Relaxed structures from a DFT study of interstitial H in AlN (P63mc)

They can include metastable forms and reference structures, such as a clean host or a free molecule. Learned potentials proposed many of the starting structures, and made any amorphous part.

A periodic cell (Al80HN80, net moment 1 μB), relaxed in HSE06:
161
Lattice="-12.4285 0 0 6.2142 -5.3817 9.9579 -1.5536 13.4542 0" pbc="T T T"
Al -6.214 1.794 0
Al -10.876 4.481 0
Al -7.767 4.487 -0.001
Al -4.662 4.486 0
Al -1.553 4.481 0
Al -12.428 7.172 0
Al -9.322 7.176 -0.001
Al -6.214 7.178 -0.001
Al -3.107 7.173 -0.001
Al -10.877 9.868 -0.001
Al -7.768 9.868 -0.001
Al -4.659 9.869 -0.001
Al -6.212 12.558 -0.001
H 0.001 0.001 0.84
N -10.863 -0.904 1.92
N -7.765 -0.897 1.9
N -4.662 -0.897 1.9
N -1.565 -0.904 1.92
N -9.32 1.794 1.9
N -6.214 1.794 1.901
N -3.108 1.794 1.901
N 0 1.808 1.921
N -10.873 4.487 1.901
N -7.767 4.484 1.9
N -4.661 4.484 1.9
N -1.555 4.487 1.902
N -9.32 7.175 1.9
N -6.214 7.174 1.9
N -3.107 7.175 1.9
N 0 7.175 1.901
N -10.873 9.864 1.901
N -7.767 9.866 1.9
N -4.662 9.864 1.901
N -1.553 9.865 1.899
Al -10.868 0.901 2.502
Al -7.767 0.897 2.49
Al -4.661 0.897 2.49
Al -1.56 0.901 2.502
Al -9.321 3.589 2.489
Al -6.213 3.587 2.489
Al -3.108 3.589 2.491
Al 0 3.603 2.497
Al -10.874 6.28 2.488
Al -7.767 6.278 2.487
Al -4.66 6.278 2.488
Al -1.555 6.28 2.49
Al -9.32 8.968 2.487
Al -6.215 8.967 2.488
Al -3.108 8.968 2.488
Al 0 8.968 2.489
Al -10.862 11.653 2.495
Al -7.768 11.661 2.488
Al -4.673 11.654 2.495
Al -1.553 11.652 2.501
N -9.319 -1.794 4.393
N -6.214 -1.793 4.389
N -3.11 -1.794 4.393
N 0 -1.795 4.397
N -7.768 0.897 4.391
N -4.66 0.897 4.391
N -1.555 0.899 4.398
N 1.554 0.898 4.398
N -9.323 3.587 4.389
N -6.213 3.587 4.389
N -3.107 3.588 4.391
N 0 3.593 4.396
N -7.768 6.277 4.388
N -4.66 6.278 4.388
N -1.554 6.28 4.391
N 1.553 6.279 4.389
N -9.322 8.97 4.388
N -6.214 8.969 4.388
N -3.106 8.969 4.388
N -0.001 8.969 4.389
Al -7.766 -0.897 4.982
Al -4.662 -0.897 4.982
Al -1.555 -0.898 4.981
Al 1.555 -0.898 4.981
Al -9.319 1.795 4.983
Al -6.214 1.794 4.979
Al -3.109 1.795 4.983
Al 0 1.797 4.982
Al -7.767 4.482 4.974
Al -4.661 4.485 4.979
Al -1.555 4.487 4.982
Al 1.555 4.487 4.981
Al -9.321 7.175 4.975
Al -6.214 7.175 4.974
Al -3.108 7.176 4.979
Al 0 7.175 4.979
Al -7.768 9.867 4.975
Al -4.659 9.866 4.976
Al -1.554 9.864 4.982
Al 1.552 9.866 4.976
N -6.214 -3.588 6.873
N -3.102 -3.586 6.873
N 0 -3.589 6.881
N 3.103 -3.586 6.873
N -7.767 -0.898 6.882
N -4.661 -0.898 6.882
N -1.553 -0.896 6.881
N 1.554 -0.897 6.881
N -6.214 1.792 6.88
N -3.108 1.794 6.883
N 0 1.795 6.882
N 3.108 1.793 6.882
N -7.767 4.478 6.872
N -4.661 4.485 6.88
N -1.554 4.485 6.882
N 1.555 4.486 6.882
N -9.321 7.175 6.873
N -6.214 7.175 6.873
N -3.108 7.175 6.88
N 0.001 7.175 6.88
Al -6.214 -1.797 7.471
Al -3.106 -1.794 7.468
Al 0 -1.794 7.469
Al 3.107 -1.794 7.468
Al -7.767 0.896 7.47
Al -4.661 0.896 7.47
Al -1.553 0.898 7.469
Al 1.553 0.897 7.469
Al -6.214 3.586 7.467
Al -3.108 3.589 7.47
Al 0.001 3.59 7.47
Al 3.108 3.587 7.469
Al -7.767 6.273 7.454
Al -4.663 6.28 7.47
Al -1.554 6.28 7.47
Al 1.556 6.28 7.47
Al -6.21 8.971 7.454
Al -3.107 8.97 7.468
Al 0 8.97 7.469
Al 3.104 8.971 7.455
N -4.639 -4.472 9.345
N 4.638 -4.472 9.346
N -7.768 6.252 9.345
N -1.551 -4.484 9.369
N 1.55 -4.484 9.369
N -6.214 -1.8 9.372
N -3.104 -1.79 9.369
N 0 -1.793 9.37
N 3.104 -1.79 9.369
N -4.661 0.895 9.37
N -1.553 0.899 9.37
N 1.552 0.898 9.369
N 4.661 0.895 9.37
N -6.213 3.583 9.368
N -3.108 3.589 9.37
N 0.001 3.591 9.37
N 3.106 3.583 9.369
N -4.666 6.282 9.371
N -1.554 6.28 9.37
N 1.559 6.282 9.371
Al -6.214 -3.604 9.954
Al -3.1 -3.584 9.955
Al 3.1 -3.583 9.956
Al 4.661 4.476 9.955
Al -6.228 7.183 9.953
Al -3.109 7.176 9.957
Al 3.121 7.183 9.953

A periodic cell (Al80HN80, charge +1), relaxed in HSE06:
161
Lattice="-12.4285 0 0 6.2142 -5.3817 9.9579 -1.5536 13.4542 0" pbc="T T T"
Al -6.215 1.791 0
Al -3.106 1.792 0
Al -10.876 4.485 0
Al -7.768 4.486 0.01
Al -4.66 4.485 0.01
Al -1.553 4.484 0.002
Al -9.321 7.173 0.008
Al -6.214 7.177 0.013
Al -3.109 7.174 0.009
Al -7.767 9.866 0.005
Al -4.663 9.867 0.007
Al -6.214 12.558 0
H -12.433 12.57 1.127
N -7.777 -0.902 1.894
N -4.66 -0.895 1.898
N -1.544 -0.902 1.894
N -9.331 1.788 1.896
N -6.219 1.787 1.899
N -3.101 1.788 1.9
N 0.009 1.789 1.897
N -10.877 4.483 1.899
N -7.769 4.487 1.914
N -4.659 4.485 1.914
N -1.55 4.483 1.899
N -9.32 7.173 1.912
N -6.214 7.176 1.921
N -3.109 7.173 1.913
N 0.001 7.184 1.897
N -10.876 9.878 1.893
N -7.765 9.867 1.911
N -4.663 9.867 1.912
N -1.551 9.878 1.894
N -10.875 -0.895 2.134
Al -7.772 0.895 2.492
Al -4.66 0.898 2.488
Al -1.549 0.895 2.493
Al -9.325 3.589 2.485
Al -6.214 3.58 2.484
Al -3.101 3.583 2.485
Al -0.002 3.59 2.49
Al -10.88 6.276 2.484
Al -7.766 6.28 2.503
Al -4.663 6.278 2.503
Al -1.548 6.276 2.483
Al -9.324 8.969 2.482
Al -6.214 8.968 2.503
Al -3.105 8.969 2.482
Al 0 8.974 2.49
Al -7.764 11.666 2.484
Al -4.664 11.667 2.485
Al -10.876 0.954 2.556
Al -10.828 11.634 2.551
Al -1.601 11.634 2.553
N -9.315 -1.796 4.428
N -6.217 -1.782 4.383
N -3.104 -1.783 4.383
N -0.008 -1.797 4.429
N -7.774 0.897 4.392
N -4.659 0.898 4.389
N -1.548 0.896 4.392
N 1.551 0.906 4.431
N -9.329 3.581 4.384
N -6.215 3.578 4.382
N -3.099 3.582 4.383
N 0 3.584 4.391
N -7.762 6.282 4.427
N -4.667 6.281 4.427
N -1.547 6.274 4.381
N 1.548 6.274 4.382
N -9.331 8.975 4.38
N -6.214 8.965 4.427
N -3.098 8.975 4.381
N 0 8.973 4.391
Al -7.764 -0.89 4.997
Al -4.66 -0.893 4.977
Al -1.558 -0.889 4.999
Al 1.552 -0.895 5.008
Al -9.318 1.796 4.999
Al -6.214 1.786 4.977
Al -3.104 1.79 4.978
Al -0.007 1.8 5.002
Al -7.771 4.462 4.956
Al -4.657 4.46 4.955
Al -1.551 4.482 4.977
Al 1.55 4.482 4.978
Al -9.342 7.183 4.955
Al -6.214 7.176 5.004
Al -3.087 7.183 4.955
Al 0 7.175 4.974
Al -7.787 9.882 4.956
Al -4.642 9.882 4.957
Al -1.55 9.862 4.997
Al 1.549 9.863 4.996
N -6.241 -3.564 6.851
N -3.08 -3.563 6.853
N 0.004 -3.587 6.891
N 3.103 -3.587 6.89
N -7.772 -0.89 6.891
N -4.66 -0.9 6.88
N -1.549 -0.89 6.893
N 1.552 -0.897 6.899
N -6.214 1.785 6.879
N -3.102 1.784 6.88
N -0.002 1.797 6.897
N 3.105 1.788 6.894
N -7.776 4.448 6.853
N -4.652 4.447 6.852
N -1.553 4.484 6.881
N 1.554 4.484 6.882
N -9.353 7.187 6.851
N -3.075 7.186 6.851
N 0 7.179 6.876
N -6.214 7.175 7.025
Al -7.874 6.216 7.38
Al -4.554 6.215 7.379
Al -6.214 9.094 7.38
Al -6.223 -1.775 7.472
Al -3.098 -1.775 7.475
Al 0.001 -1.793 7.482
Al 3.105 -1.792 7.479
Al -7.769 0.899 7.48
Al -4.659 0.895 7.47
Al -1.55 0.899 7.484
Al 1.55 0.896 7.483
Al -6.214 3.573 7.459
Al -3.094 3.567 7.47
Al 0 3.588 7.478
Al 3.094 3.572 7.476
Al -1.537 6.277 7.468
Al 1.537 6.277 7.468
Al -3.098 8.974 7.465
Al 0 8.969 7.477
Al 3.098 8.975 7.465
Al -6.214 7.175 9.113
N -4.661 -4.454 9.295
N -7.795 6.263 9.294
N -4.633 6.262 9.294
N -1.56 -4.489 9.363
N 1.554 -4.486 9.373
N 4.667 -4.488 9.363
N -6.214 -1.797 9.369
N -3.107 -1.796 9.374
N -0.002 -1.795 9.382
N 3.107 -1.795 9.378
N -4.66 0.898 9.371
N -1.553 0.899 9.383
N 1.552 0.898 9.384
N 4.661 0.9 9.378
N -6.214 3.594 9.359
N -3.108 3.588 9.373
N 0 3.589 9.379
N 3.108 3.59 9.377
N -1.556 6.279 9.369
N 1.556 6.28 9.37
Al -6.214 -3.59 9.955
Al -3.107 -3.591 9.955
Al -6.213 1.796 9.956
Al -4.664 4.486 9.95
Al 4.665 4.486 9.952
Al -3.11 7.177 9.953
Al 3.11 7.177 9.953

A periodic cell (Al80HN80, charge -1), relaxed in HSE06:
161
Lattice="-12.4285 0 0 6.2142 -5.3817 9.9579 -1.5536 13.4542 0" pbc="T T T"
Al -6.209 1.789 0.008
Al -3.113 1.79 0.009
Al -10.875 4.493 0
Al -7.766 4.484 0.005
Al -4.66 4.482 0.001
Al -1.557 4.487 0.008
Al -12.431 7.182 0.01
Al -9.318 7.184 0.009
Al -3.109 7.18 0.005
Al -10.872 9.866 0.005
Al -1.558 9.867 0.005
Al -12.429 12.554 0.002
N -10.875 -0.899 1.9
N -7.783 -0.891 1.876
N -4.66 -0.901 1.877
N -1.537 -0.891 1.875
N -9.322 1.795 1.901
N -6.208 1.786 1.909
N -3.113 1.787 1.91
N 0 1.799 1.902
N -10.874 4.493 1.905
N -7.764 4.48 1.904
N -4.659 4.479 1.901
N -1.559 4.488 1.909
N -9.314 7.184 1.91
N -6.213 7.155 1.873
N -3.112 7.182 1.906
N -0.003 7.18 1.909
N -10.87 9.865 1.907
N -7.764 9.867 1.877
N -4.663 9.866 1.876
N -1.56 9.865 1.906
Al -10.875 0.897 2.486
Al -7.769 0.894 2.488
Al -4.661 0.872 2.518
Al -1.552 0.894 2.488
Al -9.322 3.588 2.487
Al -6.211 3.579 2.495
Al -3.11 3.58 2.496
Al 0 3.593 2.488
Al -10.871 6.289 2.493
Al -7.763 6.276 2.491
Al -4.663 6.274 2.489
Al -1.56 6.285 2.497
Al -9.301 8.983 2.517
Al -6.214 8.952 2.463
Al -3.126 8.981 2.515
Al -0.001 8.976 2.498
Al -10.874 11.662 2.491
Al -7.78 11.667 2.464
Al -4.647 11.667 2.464
Al -1.554 11.662 2.491
N -6.29 -1.75 4.319
N -3.031 -1.749 4.318
N -6.214 8.879 4.318
N -9.334 -1.788 4.39
N 0.012 -1.789 4.389
N -4.661 0.848 4.413
N -7.779 0.908 4.389
N -1.542 0.909 4.389
N 1.552 0.901 4.389
N -9.326 3.589 4.388
N -6.211 3.572 4.394
N -3.108 3.573 4.394
N 0.002 3.598 4.389
N -7.771 6.259 4.39
N -4.655 6.257 4.389
N -1.561 6.287 4.395
N 1.559 6.293 4.393
N -9.283 8.995 4.411
N -3.146 8.993 4.41
N -0.001 8.978 4.396
Al -4.661 -1.039 5.017
Al -7.782 -0.888 4.969
Al -1.539 -0.888 4.968
Al 1.553 -0.896 4.98
Al -9.324 1.798 4.977
Al -6.203 1.766 4.982
Al -3.118 1.767 4.979
Al 0.002 1.802 4.976
Al -7.766 4.473 4.977
Al -4.659 4.471 4.98
Al -1.56 4.487 4.974
Al 1.556 4.496 4.974
Al -9.305 7.199 4.978
Al -6.213 7.155 4.967
Al -3.124 7.197 4.979
Al -0.001 7.184 4.977
Al -7.646 9.937 5.015
Al -4.782 9.937 5.015
Al -1.575 9.87 4.978
Al 1.574 9.87 4.979
H -4.66 -2.691 5.597
N -6.245 -3.605 6.941
N -3.076 -3.606 6.94
N 0.005 -3.587 6.881
N 3.102 -3.587 6.881
N -7.768 -0.896 6.881
N -4.661 -0.86 6.944
N -1.554 -0.898 6.878
N 1.554 -0.897 6.883
N -6.218 1.8 6.888
N -3.104 1.799 6.883
N 0.001 1.792 6.878
N 3.107 1.794 6.879
N -7.768 4.483 6.878
N -4.662 4.482 6.881
N -1.552 4.483 6.874
N 1.554 4.483 6.874
N -9.323 7.17 6.881
N -6.214 7.175 6.875
N -3.105 7.17 6.882
N 0 7.176 6.877
Al -6.209 -1.796 7.484
Al -3.113 -1.797 7.483
Al -0.003 -1.796 7.468
Al 3.11 -1.796 7.469
Al -7.766 0.895 7.471
Al -4.66 0.914 7.484
Al -1.557 0.893 7.464
Al 1.556 0.895 7.465
Al -6.216 3.59 7.471
Al -3.106 3.588 7.465
Al 0 3.586 7.46
Al 3.108 3.587 7.464
Al -7.766 6.28 7.462
Al -4.663 6.28 7.464
Al -1.553 6.277 7.46
Al 1.554 6.277 7.46
Al -6.214 8.976 7.48
Al -3.093 8.963 7.476
Al 0 8.973 7.463
Al 3.093 8.964 7.477
N -4.662 -4.489 9.384
N -1.543 -4.487 9.379
N 1.553 -4.484 9.363
N 4.649 -4.486 9.379
N -6.219 -1.788 9.389
N -3.105 -1.79 9.387
N 0.001 -1.796 9.372
N 3.107 -1.796 9.374
N -4.661 0.915 9.39
N -1.557 0.895 9.365
N 1.558 0.894 9.364
N 4.659 0.9 9.375
N -6.216 3.592 9.375
N -3.107 3.59 9.363
N 0 3.583 9.357
N 3.108 3.587 9.362
N -7.766 6.275 9.363
N -4.664 6.275 9.364
N -1.554 6.278 9.357
N 1.554 6.277 9.357
Al 0 1.787 9.944
Al -1.552 4.485 9.948
Al 1.553 4.484 9.947
Al -3.11 7.175 9.948
Al 0 7.175 9.947
Al 3.11 7.175 9.947
Al -6.219 -3.589 9.955
Al -3.103 -3.59 9.954

A periodic cell (Al80HN80, net moment 1 μB), relaxed in HSE06:
161
Lattice="-12.4285 0 0 6.2142 -5.3817 9.9579 -1.5536 13.4542 0" pbc="T T T"
H -12.423 12.558 1.274
N -7.784 -0.907 1.896
N -4.66 -0.896 1.894
N -1.536 -0.906 1.897
N -9.338 1.784 1.899
N -6.222 1.783 1.893
N -3.098 1.786 1.896
N 0.017 1.785 1.902
N -10.878 4.485 1.897
N -7.769 4.482 1.897
N -4.659 4.48 1.895
N -1.55 4.483 1.892
N -9.324 7.176 1.898
N -6.213 7.176 1.899
N -3.107 7.175 1.895
N 0.002 7.189 1.895
N -10.877 9.887 1.893
N -7.769 9.869 1.898
N -4.66 9.87 1.9
N -1.55 9.886 1.894
N -10.875 -0.896 2.445
Al -7.779 0.89 2.49
Al -4.66 0.897 2.481
Al -1.542 0.89 2.492
Al -9.324 3.586 2.479
Al -6.215 3.579 2.471
Al -3.101 3.582 2.476
Al -0.002 3.588 2.486
Al -10.88 6.279 2.481
Al -7.767 6.278 2.479
Al -4.66 6.276 2.479
Al -1.549 6.279 2.474
Al -9.326 8.971 2.474
Al -6.214 8.971 2.482
Al -3.102 8.97 2.473
Al 0.001 8.984 2.49
Al -7.767 11.667 2.48
Al -4.661 11.667 2.481
Al -10.875 0.953 2.606
Al -10.827 11.633 2.602
Al -1.602 11.633 2.602
N -6.21 -1.783 4.378
N -3.111 -1.783 4.379
N -7.774 0.896 4.394
N -4.659 0.898 4.384
N -1.548 0.895 4.396
N -9.323 3.589 4.378
N -6.214 3.578 4.366
N -3.1 3.583 4.374
N -0.005 3.593 4.389
N -7.765 6.278 4.386
N -4.662 6.275 4.386
N -1.549 6.277 4.373
N 1.547 6.275 4.377
N -9.327 8.967 4.37
N -6.214 8.972 4.389
N -3.103 8.967 4.369
N 0 8.974 4.394
N -9.272 -1.823 4.483
N -0.05 -1.822 4.484
N 1.552 0.955 4.486
Al 1.553 -0.897 4.94
Al -7.766 4.472 4.947
Al -4.659 4.467 4.945
Al -9.332 7.177 4.948
Al -3.097 7.178 4.946
Al -7.781 9.877 4.949
Al -4.647 9.877 4.949
Al -7.748 -0.892 5.015
Al -4.66 -0.895 4.974
Al -1.573 -0.891 5.016
Al -9.309 1.811 5.015
Al -6.214 1.79 4.972
Al -3.105 1.793 4.974
Al -0.014 1.813 5.017
Al -1.556 4.489 4.972
Al 1.553 4.483 4.974
Al -6.213 7.177 4.965
Al 0 7.174 4.972
Al -1.56 9.847 5.013
Al 1.56 9.847 5.013
N -6.236 -3.573 6.839
N -3.085 -3.572 6.84
N -7.768 4.46 6.838
N -4.658 4.458 6.835
N -9.341 7.184 6.838
N -3.086 7.185 6.836
N 0.002 -3.602 6.903
N 3.106 -3.601 6.903
N -7.758 -0.887 6.905
N -4.66 -0.9 6.878
N -1.562 -0.887 6.906
N 1.553 -0.897 6.873
N -6.211 1.79 6.874
N -3.107 1.791 6.877
N -0.012 1.804 6.908
N 3.118 1.799 6.906
N -1.556 4.487 6.875
N 1.555 4.485 6.877
N -6.213 7.176 6.896
N 0 7.172 6.874
Al -7.815 6.25 7.374
Al -4.612 6.248 7.371
Al -6.214 9.027 7.373
Al -6.213 -1.793 7.474
Al -3.107 -1.792 7.475
Al 0.004 -1.793 7.459
Al 3.104 -1.793 7.458
Al -7.761 0.902 7.483
Al -4.66 0.895 7.465
Al -1.559 0.902 7.485
Al 1.553 0.893 7.459
Al -6.213 3.585 7.451
Al -3.107 3.583 7.462
Al -0.002 3.596 7.476
Al 3.108 3.59 7.474
Al -1.552 6.281 7.463
Al 1.551 6.28 7.463
Al -3.11 8.966 7.463
Al 0 8.961 7.482
Al 3.11 8.966 7.464
N -4.662 -4.422 9.248
N -7.82 6.248 9.248
N -4.605 6.246 9.244
N -1.566 -4.491 9.364
N 1.554 -4.487 9.376
N 4.673 -4.491 9.365
N -6.214 -1.798 9.371
N -3.108 -1.797 9.374
N -0.001 -1.797 9.367
N 3.109 -1.797 9.366
N -4.662 0.898 9.367
N -1.556 0.899 9.381
N 1.553 0.896 9.367
N 4.666 0.901 9.378
N -6.214 3.597 9.355
N -3.109 3.586 9.366
N 0 3.595 9.374
N 3.109 3.591 9.374
N -1.554 6.283 9.366
N 1.555 6.284 9.366
Al -6.212 7.176 9.482
Al -3.122 -3.598 9.95
Al -0.007 -3.594 9.949
Al 1.554 -0.9 9.948
Al -4.663 4.501 9.942
Al 4.665 4.502 9.945
Al -3.123 7.168 9.946
Al 3.123 7.168 9.947
Al -6.2 -3.597 9.951
Al 3.114 -3.592 9.95
Al -4.663 -0.898 9.955
Al -1.554 -0.9 9.952
Al 4.662 -0.899 9.95
Al -6.212 1.804 9.954
Al -3.11 1.795 9.957
Al 0.002 1.796 9.953
Al 3.106 1.794 9.951
Al -1.556 4.488 9.953
Al 1.555 4.49 9.956
Al 0 7.175 9.955

A periodic cell (Al80HN80, charge +1), relaxed in HSE06:
161
Lattice="-12.4285 0 0 6.2142 -5.3817 9.9579 -1.5536 13.4542 0" pbc="T T T"
Al -7.766 4.487 0.002
Al -9.318 7.177 0
H -0.606 -0.344 1.544
N -1.458 -0.843 1.848
N -10.891 -0.903 1.896
N -7.759 -0.893 1.894
N -4.63 -0.885 1.888
N -9.326 1.791 1.898
N -6.217 1.796 1.895
N -3.126 1.815 1.894
N -0.015 1.778 1.896
N -10.872 4.48 1.898
N -7.767 4.488 1.901
N -4.666 4.493 1.895
N -1.552 4.481 1.896
N -9.317 7.179 1.901
N -6.208 7.186 1.899
N -3.104 7.173 1.895
N 0.008 7.165 1.896
N -1.542 9.839 1.893
N -10.869 9.868 1.899
N -7.756 9.875 1.897
N -4.634 9.888 1.888
Al -10.868 0.901 2.498
Al -7.767 0.901 2.487
Al -4.672 0.911 2.489
Al -9.317 3.588 2.487
Al -6.215 3.592 2.487
Al -3.119 3.614 2.489
Al 0.005 3.596 2.484
Al -10.866 6.275 2.487
Al -7.763 6.284 2.488
Al -4.66 6.283 2.486
Al -1.549 6.276 2.485
Al 0.021 8.946 2.486
Al -9.311 8.972 2.486
Al -6.205 8.977 2.482
Al -3.099 8.954 2.489
Al -10.859 11.661 2.483
Al -7.758 11.666 2.482
Al -4.676 11.652 2.483
Al -1.601 1.025 2.559
Al -1.464 11.557 2.556
N -9.317 -1.789 4.381
N -6.2 -1.786 4.38
N -3.078 -1.777 4.358
N 0.008 -1.801 4.408
N -7.765 0.899 4.385
N -4.656 0.903 4.386
N -1.558 0.907 4.41
N 1.552 0.897 4.391
N -9.318 3.587 4.386
N -6.21 3.589 4.386
N -3.106 3.591 4.387
N 0.001 3.585 4.383
N -7.762 6.284 4.391
N -4.657 6.282 4.385
N -1.551 6.279 4.385
N 1.558 6.279 4.391
N -9.314 8.974 4.389
N -6.201 8.981 4.381
N -3.099 8.971 4.385
N 0.005 8.971 4.385
Al -7.759 -0.893 4.973
Al -4.651 -0.888 4.973
Al -1.542 -0.89 4.998
Al 1.569 -0.892 4.992
Al -9.316 1.795 4.978
Al -6.214 1.797 4.977
Al -3.12 1.808 5
Al 0.01 1.802 4.993
Al -7.764 4.485 4.971
Al -4.661 4.49 4.977
Al -1.551 4.487 4.977
Al 1.557 4.482 4.97
Al -9.317 7.178 4.974
Al -6.206 7.183 4.97
Al -3.104 7.174 4.976
Al 0.002 7.174 4.971
Al -1.547 9.85 4.997
Al -7.758 9.873 4.969
Al -4.648 9.871 4.973
Al 1.558 9.87 4.971
N -6.207 -3.582 6.871
N -3.102 -3.58 6.871
N 0.003 -3.588 6.886
N 3.107 -3.582 6.871
N -7.762 -0.897 6.873
N -4.649 -0.896 6.87
N -1.548 -0.895 6.883
N 1.557 -0.895 6.882
N -6.209 1.792 6.876
N -3.105 1.797 6.888
N 0.002 1.794 6.884
N 3.11 1.792 6.876
N -7.763 4.481 6.872
N -4.657 4.486 6.877
N -1.551 4.486 6.877
N 1.554 4.477 6.87
N -9.321 7.176 6.888
N -6.207 7.181 6.872
N -3.105 7.179 6.876
N -0.003 7.179 6.871
Al -7.754 6.273 7.44
Al 1.54 6.269 7.433
Al 3.11 8.985 7.441
Al -6.207 -1.788 7.459
Al -3.102 -1.791 7.474
Al 0.005 -1.792 7.474
Al 3.113 -1.789 7.465
Al -7.764 0.897 7.464
Al -4.658 0.897 7.47
Al -1.551 0.9 7.476
Al 1.558 0.899 7.471
Al -6.208 3.585 7.463
Al -3.105 3.592 7.471
Al 0 3.587 7.467
Al 3.111 3.585 7.458
Al -4.656 6.279 7.461
Al -1.555 6.28 7.462
Al -6.209 8.974 7.459
Al -3.107 8.971 7.467
Al 0.004 8.971 7.463
N 1.532 6.266 9.345
N -4.663 -4.485 9.365
N -1.555 -4.483 9.366
N 1.555 -4.482 9.364
N 4.657 -4.482 9.351
N -6.211 -1.791 9.363
N -3.105 -1.794 9.37
N 0.002 -1.791 9.369
N 3.11 -1.79 9.365
N -4.656 0.896 9.368
N -1.551 0.898 9.372
N 1.556 0.9 9.368
N 4.664 0.898 9.365
N -6.209 3.587 9.365
N -3.103 3.59 9.37
N 0.002 3.588 9.368
N 3.111 3.588 9.362
N -7.767 6.275 9.352
N -4.659 6.278 9.365
N -1.554 6.281 9.365
Al 3.08 7.159 9.784
Al -6.213 -3.579 9.937
Al 3.102 -3.579 9.945
Al 1.556 4.474 9.94
Al 4.667 4.476 9.943
Al -6.206 7.172 9.937
Al -0.009 7.182 9.94
Al -3.107 -3.587 9.955
Al -0.002 -3.584 9.952
Al -4.656 -0.895 9.955
Al 1.554 -0.893 9.954
Al 4.662 -0.893 9.952
Al -6.209 1.79 9.952
Al 0.002 1.794 9.956
Al 3.111 1.792 9.951
Al -4.656 4.483 9.953
Al -1.551 4.487 9.953
Al -3.106 7.179 9.95

A periodic cell (Al80HN80, net moment 1 μB), relaxed in HSE06:
161
Lattice="-12.4285 0 0 6.2142 -5.3817 9.9579 -1.5536 13.4542 0" pbc="T T T"
Al -12.43 1.793 0.001
Al -9.32 1.793 0.001
Al -6.212 1.794 0.001
Al -3.109 1.794 0.001
Al -10.875 4.488 0.002
Al -7.766 4.485 0.002
Al -1.556 4.486 0.003
Al -12.43 7.178 0.002
Al -9.32 7.178 0.001
Al -10.875 9.866 -0.001
Al -1.554 9.866 -0.001
Al -12.428 12.555 0.001
N -10.875 -0.898 1.9
N -7.772 -0.895 1.893
N -4.66 -0.897 1.893
N -1.548 -0.895 1.893
N -9.321 1.794 1.901
N -6.213 1.792 1.901
N -3.107 1.793 1.901
N 0 1.795 1.901
N -10.874 4.486 1.901
N -7.767 4.483 1.901
N -4.66 4.483 1.899
N -1.554 4.485 1.902
N -9.32 7.176 1.901
N -6.214 7.169 1.892
N -3.107 7.176 1.9
N 0 7.176 1.902
N -10.874 9.866 1.9
N -7.767 9.866 1.893
N -4.66 9.866 1.893
N -1.554 9.866 1.9
Al -10.875 0.897 2.488
Al -7.768 0.897 2.488
Al -4.66 0.894 2.491
Al -1.553 0.897 2.488
Al -9.321 3.588 2.489
Al -6.213 3.586 2.489
Al -3.107 3.587 2.49
Al 0 3.589 2.489
Al -10.874 6.28 2.489
Al -7.767 6.278 2.488
Al -4.661 6.277 2.487
Al -1.554 6.28 2.49
Al -9.319 8.971 2.49
Al -6.214 8.964 2.474
Al -3.109 8.97 2.49
Al 0 8.97 2.489
Al -10.875 11.66 2.488
Al -7.771 11.662 2.475
Al -4.657 11.662 2.474
Al -1.553 11.66 2.488
N -9.324 -1.793 4.389
N -6.236 -1.781 4.366
N -3.085 -1.781 4.365
N 0.003 -1.793 4.389
N -7.77 0.9 4.389
N -4.661 0.891 4.392
N -1.551 0.9 4.389
N 1.553 0.898 4.389
N -9.323 3.588 4.389
N -6.214 3.585 4.39
N -3.107 3.586 4.39
N 0.001 3.59 4.389
N -7.769 6.274 4.389
N -4.659 6.274 4.388
N -1.554 6.28 4.39
N 1.554 6.281 4.39
N -6.214 8.943 4.365
N -9.316 8.973 4.391
N -3.112 8.973 4.391
N 0 8.971 4.389
Al -7.775 -0.893 4.975
Al -4.661 -0.913 4.974
Al -1.547 -0.893 4.975
Al 1.554 -0.896 4.978
Al -9.322 1.795 4.977
Al -6.213 1.791 4.978
Al -3.108 1.791 4.977
Al 0.001 1.796 4.977
Al -7.768 4.482 4.977
Al -4.66 4.482 4.978
Al -1.554 4.485 4.977
Al 1.554 4.487 4.977
Al -9.319 7.178 4.977
Al -6.214 7.167 4.974
Al -3.109 7.177 4.977
Al 0 7.177 4.977
Al -7.754 9.874 4.973
Al -4.674 9.874 4.973
Al -1.556 9.867 4.977
Al 1.556 9.867 4.977
H -4.66 -2.691 5.819
N -6.226 -3.595 6.897
N -3.095 -3.595 6.897
N 0.003 -3.588 6.878
N 3.105 -3.588 6.878
N -7.768 -0.896 6.878
N -4.66 -0.882 6.898
N -1.552 -0.897 6.878
N 1.554 -0.897 6.879
N -6.215 1.796 6.88
N -3.105 1.796 6.878
N 0.001 1.793 6.878
N 3.107 1.794 6.878
N -7.768 4.484 6.878
N -4.661 4.484 6.878
N -1.552 4.484 6.877
N 1.554 4.483 6.877
N -9.322 7.173 6.878
N -6.214 7.174 6.877
N -3.106 7.173 6.878
N 0.001 7.175 6.878
Al -6.221 -1.79 7.48
Al -3.1 -1.79 7.48
Al 0.001 -1.794 7.467
Al 3.107 -1.794 7.468
Al -7.768 0.898 7.468
Al -4.661 0.912 7.474
Al -1.553 0.898 7.466
Al 1.554 0.897 7.466
Al -6.215 3.59 7.468
Al -3.106 3.589 7.466
Al 0.001 3.587 7.465
Al 3.107 3.587 7.466
Al -7.768 6.277 7.466
Al -4.66 6.277 7.466
Al -1.552 6.277 7.465
Al 1.553 6.277 7.465
Al -6.214 8.961 7.479
Al -3.094 8.963 7.472
Al 0 8.97 7.466
Al 3.095 8.963 7.472
N -4.661 -4.486 9.374
N -1.551 -4.485 9.371
N 1.554 -4.484 9.366
N 4.658 -4.485 9.371
N -6.216 -1.792 9.375
N -3.106 -1.793 9.375
N 0 -1.794 9.368
N 3.108 -1.794 9.369
N -4.661 0.902 9.373
N -1.555 0.896 9.367
N 1.555 0.896 9.366
N 4.661 0.897 9.369
N -6.215 3.589 9.369
N -3.107 3.588 9.366
N 0 3.587 9.365
N 3.108 3.587 9.366
N -7.767 6.278 9.366
N -4.662 6.278 9.366
N -1.554 6.279 9.365
N 1.554 6.278 9.365
Al 1.554 -0.897 9.957
Al 0 1.791 9.952
Al 3.107 1.794 9.957
Al -1.554 4.484 9.952
Al 1.554 4.484 9.952
Al -3.108 7.175 9.954
Al 0 7.176 9.952
Al 3.108 7.175 9.954
